Relaxed crystal structures

CoRu8 (I4/mmm), relaxed in r2SCAN:
{"group": "I4/mmm", "cell": {"a": 7.999, "c": 3.751}, "sites": [["Ru", "8h", 0.3327, 0.3327, 0], ["Ru", "8i", 0.3342, 0, 0], ["Co", "2a", 0, 0, 0]]}

Ru8Rh (I4/mmm), relaxed in r2SCAN:
{"group": "I4/mmm", "cell": {"a": 8.029, "c": 3.786}, "sites": [["Ru", "8h", 0.3319, 0.3319, 0], ["Ru", "8i", 0.3342, 0, 0], ["Rh", "2a", 0, 0, 0]]}

FeRu8 (I4/mmm), relaxed in r2SCAN:
{"group": "I4/mmm", "cell": {"a": 8.026, "c": 3.758}, "sites": [["Ru", "8h", 0.3312, 0.3312, 0], ["Ru", "8i", 0.3349, 0, 0], ["Fe", "2a", 0, 0, 0]]}

Ru8Os (I4/mmm), relaxed in r2SCAN:
{"group": "I4/mmm", "cell": {"a": 8.038, "c": 3.793}, "sites": [["Ru", "8h", 0.334, 0.334, 0], ["Ru", "8i", 0.3332, 0, 0], ["Os", "2a", 0, 0, 0]]}
